Relaxed structures from a DFT study of dmap adsorbed on Ni-terminated δ-Ni2Si(100) (axes b < a < c)

They can include metastable forms and reference structures, such as a clean host or a free molecule. Learned potentials proposed many of the starting structures, and made any amorphous part.

A slab (C5H12NNi48OSi24), relaxed in rev-vdW-DF2 with the first 32 atoms held:
91
Lattice="10.2355 0 0 -0.551 10.2207 0 0 0 25" pbc="T T F"
Ni 0.311 1.679 6
Ni 7.85 4.234 6
Ni 5.154 6.789 6
Ni 2.457 9.344 6
Ni 4.737 0.949 6.646
Ni 2.041 3.504 6.646
Ni 9.58 6.059 6.646
Ni 6.883 8.614 6.646
Si 9.008 0.055 6.872
Si 6.311 2.61 6.872
Si 3.615 5.165 6.872
Si 0.918 7.72 6.872
Si 2.542 1.332 7.232
Si -0.155 3.887 7.232
Si 7.384 6.443 7.232
Si 4.687 8.998 7.232
Ni 8.507 2.226 7.459
Ni 5.81 4.782 7.459
Ni 3.114 7.337 7.459
Ni 0.417 9.892 7.459
Ni 6.777 0.401 8.104
Ni 4.081 2.956 8.104
Ni 1.384 5.511 8.104
Ni 8.923 8.067 8.104
Ni 0.762 2.154 8.508
Ni 8.3 4.709 8.508
Ni 5.604 7.264 8.508
Ni 2.907 9.819 8.508
Ni 9.268 0.329 9.154
Ni 6.571 2.884 9.154
Ni 3.874 5.439 9.154
Ni 1.178 7.994 9.154
Si 2.298 3.776 9.337
Si 9.838 6.329 9.332
Si 5.001 1.22 9.357
Si 7.139 8.893 9.353
Si 8.726 2.461 9.795
Si 6.047 5.01 9.791
Si 3.341 7.578 9.785
Si 0.636 10.139 9.788
Ni 2.777 1.578 9.922
Ni 0.079 4.133 9.934
Ni 7.616 6.691 9.917
Ni 4.921 9.245 9.935
Ni 4.49 3.392 10.527
Ni 9.337 8.499 10.526
Ni 7.21 0.862 10.569
Ni 1.793 5.942 10.582
Ni 0.337 1.758 11.021
Ni 7.939 4.273 11.025
Ni 5.193 6.798 11.04
Ni 2.469 9.385 11.04
Ni 4.688 0.909 11.585
Ni 2.016 3.492 11.574
Ni 9.575 6.049 11.567
Ni 6.842 8.56 11.578
Ni 5.817 4.715 12.205
Si 3.583 5.103 12.215
Ni 3.101 7.321 12.19
Si 0.864 7.687 12.242
Ni 0.354 9.891 12.201
Si 8.35 10.181 12.249
Si 2.495 1.329 12.257
Ni 8.437 2.161 12.289
Si 6.214 2.494 12.286
Si -0.104 3.956 12.31
Si 7.386 6.395 12.252
Si 4.659 8.967 12.267
Ni 6.704 0.317 12.923
Ni 4.032 2.919 12.886
Ni 8.881 8.029 12.879
Ni 1.412 5.54 12.981
O 9.449 3.314 13.737
H 1.773 3.251 14.872
H 0.385 1.188 14.988
N 1.188 5.265 15.002
H 9.384 5.872 15.029
C 9.855 3.216 15.116
H 8.877 1.307 15.326
H 3.284 5.07 15.275
H 2.672 6.745 15.316
C 0.991 3.836 15.384
H 0.331 7.159 15.355
C 9.857 1.756 15.541
C 0.091 6.104 15.54
C 2.463 5.712 15.622
H 9.082 3.757 15.693
H 1.154 3.748 16.478
H 10.053 1.67 16.62
H -0.02 5.94 16.63
H 2.389 5.653 16.725

A slab (C5H12NNi48OSi24), relaxed in rev-vdW-DF2 with the first 32 atoms held:
91
Lattice="10.2355 0 0 -0.551 10.2207 0 0 0 25" pbc="T T F"
Ni 0.311 1.679 6
Ni 7.85 4.234 6
Ni 5.154 6.789 6
Ni 2.457 9.344 6
Ni 4.737 0.949 6.646
Ni 2.041 3.504 6.646
Ni 9.58 6.059 6.646
Ni 6.883 8.614 6.646
Si 9.008 0.055 6.872
Si 6.311 2.61 6.872
Si 3.615 5.165 6.872
Si 0.918 7.72 6.872
Si 2.542 1.332 7.232
Si -0.155 3.887 7.232
Si 7.384 6.443 7.232
Si 4.687 8.998 7.232
Ni 8.507 2.226 7.459
Ni 5.81 4.782 7.459
Ni 3.114 7.337 7.459
Ni 0.417 9.892 7.459
Ni 6.777 0.401 8.104
Ni 4.081 2.956 8.104
Ni 1.384 5.511 8.104
Ni 8.923 8.067 8.104
Ni 0.762 2.154 8.508
Ni 8.3 4.709 8.508
Ni 5.604 7.264 8.508
Ni 2.907 9.819 8.508
Ni 9.268 0.329 9.154
Ni 6.571 2.884 9.154
Ni 3.874 5.439 9.154
Ni 1.178 7.994 9.154
Si 4.997 1.218 9.345
Si 2.302 3.769 9.267
Si 9.832 6.344 9.336
Si 7.142 8.888 9.351
Si 8.74 2.455 9.795
Si 6.037 5.023 9.784
Si 3.325 7.578 9.794
Si 0.639 10.122 9.784
Ni 2.777 1.576 9.921
Ni 0.08 4.141 9.868
Ni 7.608 6.686 9.928
Ni 4.918 9.239 9.925
Ni 7.181 0.843 10.537
Ni 4.518 3.386 10.539
Ni 9.321 8.494 10.524
Ni 1.773 5.942 10.594
Ni 7.885 4.259 11.04
Ni 5.177 6.831 11.046
Ni 0.381 1.703 11.084
Ni 2.497 9.412 11.064
Ni 2.064 3.484 11.466
Ni 4.678 0.95 11.583
Ni 9.556 6.014 11.563
Ni 6.855 8.593 11.581
Si -0.148 3.851 12.145
Ni 8.488 2.185 12.222
Si 6.255 2.538 12.247
Ni 5.793 4.753 12.222
Si 3.563 5.134 12.153
Ni 3.073 7.335 12.213
Ni 0.367 9.797 12.201
Si 2.459 1.282 12.29
Si 7.361 6.417 12.254
Si 0.831 7.581 12.307
Si 4.664 9.003 12.256
Si 8.382 10.189 12.316
Ni 6.73 0.372 12.898
Ni 4.075 2.998 12.914
Ni 8.874 8.001 12.897
Ni 1.377 5.379 12.993
O 2.732 1.873 13.942
H 0.803 2.61 14.182
C 1.695 2.425 14.808
N 1.432 4.983 15.008
H 3.237 3.907 15.098
H 9.752 4.054 15.119
H 9.744 5.825 15.264
H 3.137 6.222 15.254
H 1.04 0.447 15.36
C 2.187 3.753 15.405
H 1.569 7.058 15.416
C 0.05 4.913 15.547
C 2.117 6.137 15.649
C 1.368 1.374 15.854
H 2.252 1.153 16.472
H 0.556 1.727 16.509
H 2.167 3.696 16.512
H 0.076 4.818 16.65
H 2.152 5.995 16.747

A slab (C5H12NNi48OSi24), relaxed in rev-vdW-DF2 with the first 32 atoms held:
91
Lattice="10.2355 0 0 -0.551 10.2207 0 0 0 25" pbc="T T F"
Ni 0.311 1.679 6
Ni 7.85 4.234 6
Ni 5.154 6.789 6
Ni 2.457 9.344 6
Ni 4.737 0.949 6.646
Ni 2.041 3.504 6.646
Ni 9.58 6.059 6.646
Ni 6.883 8.614 6.646
Si 9.008 0.055 6.872
Si 6.311 2.61 6.872
Si 3.615 5.165 6.872
Si 0.918 7.72 6.872
Si 2.542 1.332 7.232
Si -0.155 3.887 7.232
Si 7.384 6.443 7.232
Si 4.687 8.998 7.232
Ni 8.507 2.226 7.459
Ni 5.81 4.782 7.459
Ni 3.114 7.337 7.459
Ni 0.417 9.892 7.459
Ni 6.777 0.401 8.104
Ni 4.081 2.956 8.104
Ni 1.384 5.511 8.104
Ni 8.923 8.067 8.104
Ni 0.762 2.154 8.508
Ni 8.3 4.709 8.508
Ni 5.604 7.264 8.508
Ni 2.907 9.819 8.508
Ni 9.268 0.329 9.154
Ni 6.571 2.884 9.154
Ni 3.874 5.439 9.154
Ni 1.178 7.994 9.154
Si 2.3 3.775 9.33
Si 9.837 6.333 9.333
Si 5.003 1.22 9.355
Si 7.14 8.894 9.356
Si 8.725 2.459 9.799
Si 6.045 5.011 9.792
Si 3.339 7.576 9.788
Si 0.634 10.133 9.792
Ni 2.778 1.574 9.915
Ni 0.081 4.135 9.916
Ni 7.614 6.692 9.916
Ni 4.92 9.243 9.934
Ni 4.489 3.39 10.527
Ni 9.336 8.498 10.532
Ni 7.207 0.857 10.567
Ni 1.791 5.941 10.585
Ni 0.344 1.75 11.017
Ni 7.938 4.279 11.027
Ni 5.192 6.802 11.042
Ni 2.466 9.383 11.043
Ni 4.691 0.909 11.583
Ni 2.018 3.487 11.563
Ni 9.574 6.05 11.568
Ni 6.846 8.566 11.582
Si 2.5 1.324 12.246
Ni 5.813 4.716 12.206
Si 3.578 5.101 12.223
Si 7.384 6.4 12.25
Ni 3.095 7.317 12.194
Ni 0.354 9.889 12.216
Ni 8.439 2.166 12.269
Si 6.216 2.496 12.292
Si -0.118 3.939 12.268
Si 0.86 7.68 12.27
Si 4.659 8.966 12.265
Si 8.351 10.184 12.281
Ni 6.703 0.32 12.927
Ni 4.031 2.918 12.886
Ni 8.882 8.028 12.892
Ni 1.399 5.518 12.98
O 9.491 3.323 13.753
H 0.518 1.831 14.421
C 0.039 2.75 14.818
H 2.145 3.306 14.87
N 1.138 5.125 14.979
H 9.258 5.309 15.02
C 1.198 3.67 15.3
H 3.231 5.31 15.298
H -0.076 6.815 15.34
H 2.311 6.836 15.408
H 8.54 1.679 15.509
C -0.102 5.732 15.523
C 2.298 5.766 15.654
C 9.305 2.356 15.92
H 8.801 3.236 16.344
H 1.264 3.566 16.402
H -0.166 5.547 16.612
H 9.838 1.828 16.724
H 2.218 5.636 16.751

A slab (C5H12NNi48OSi24), relaxed in rev-vdW-DF2 with the first 32 atoms held:
91
Lattice="10.2355 0 0 -0.551 10.2207 0 0 0 25" pbc="T T F"
Ni 0.311 1.679 6
Ni 7.85 4.234 6
Ni 5.154 6.789 6
Ni 2.457 9.344 6
Ni 4.737 0.949 6.646
Ni 2.041 3.504 6.646
Ni 9.58 6.059 6.646
Ni 6.883 8.614 6.646
Si 9.008 0.055 6.872
Si 6.311 2.61 6.872
Si 3.615 5.165 6.872
Si 0.918 7.72 6.872
Si 2.542 1.332 7.232
Si -0.155 3.887 7.232
Si 7.384 6.443 7.232
Si 4.687 8.998 7.232
Ni 8.507 2.226 7.459
Ni 5.81 4.782 7.459
Ni 3.114 7.337 7.459
Ni 0.417 9.892 7.459
Ni 6.777 0.401 8.104
Ni 4.081 2.956 8.104
Ni 1.384 5.511 8.104
Ni 8.923 8.067 8.104
Ni 0.762 2.154 8.508
Ni 8.3 4.709 8.508
Ni 5.604 7.264 8.508
Ni 2.907 9.819 8.508
Ni 9.268 0.329 9.154
Ni 6.571 2.884 9.154
Ni 3.874 5.439 9.154
Ni 1.178 7.994 9.154
Si 4.997 1.224 9.339
Si 2.292 3.782 9.328
Si 9.834 6.332 9.348
Si 7.148 8.877 9.33
Si 8.727 2.467 9.78
Si 6.041 5.034 9.779
Si 3.334 7.594 9.784
Si 0.66 10.131 9.777
Ni 2.792 1.601 9.918
Ni 0.067 4.133 9.942
Ni 7.618 6.684 9.938
Ni 4.923 9.248 9.91
Ni 1.787 5.979 10.529
Ni 9.358 8.502 10.527
Ni 7.199 0.787 10.57
Ni 4.572 3.413 10.6
Ni 0.373 1.697 11.011
Ni 5.162 6.809 11.045
Ni 2.526 9.444 11.043
Ni 7.807 4.247 11.081
Ni 1.982 3.479 11.549
Ni 4.733 0.996 11.584
Ni 9.529 6.021 11.58
Ni 6.842 8.579 11.556
Si 3.481 5.155 12.097
Ni 8.529 2.167 12.165
Si 6.313 2.534 12.223
Ni 3.062 7.37 12.223
Si 4.68 9.029 12.223
Ni 0.406 9.846 12.218
Si 8.405 10.171 12.177
Si 2.502 1.326 12.251
Si -0.204 3.873 12.28
Si 7.348 6.44 12.277
Si 0.819 7.628 12.302
Ni 5.727 4.85 12.354
Ni 1.33 5.463 12.895
Ni 8.868 8.028 12.889
Ni 6.796 0.37 12.982
Ni 3.862 2.99 12.958
O 5.706 3.252 13.775
N 6.742 0.514 15.039
H 7.382 3.162 14.957
C 6.291 3.044 15.083
H 8.634 1.491 15.162
H 6.164 8.622 15.183
H 4.554 9.395 15.233
H 8.141 9.941 15.237
H 4.877 1.457 15.31
C 8.129 0.605 15.564
C 5.931 1.644 15.575
H 5.936 5.11 15.568
C 5.596 9.479 15.569
C 5.744 4.119 16.005
H 4.656 4.003 16.132
H 8.112 0.647 16.671
H 6.015 1.625 16.681
H 5.628 9.48 16.676
H 6.226 4.067 16.992
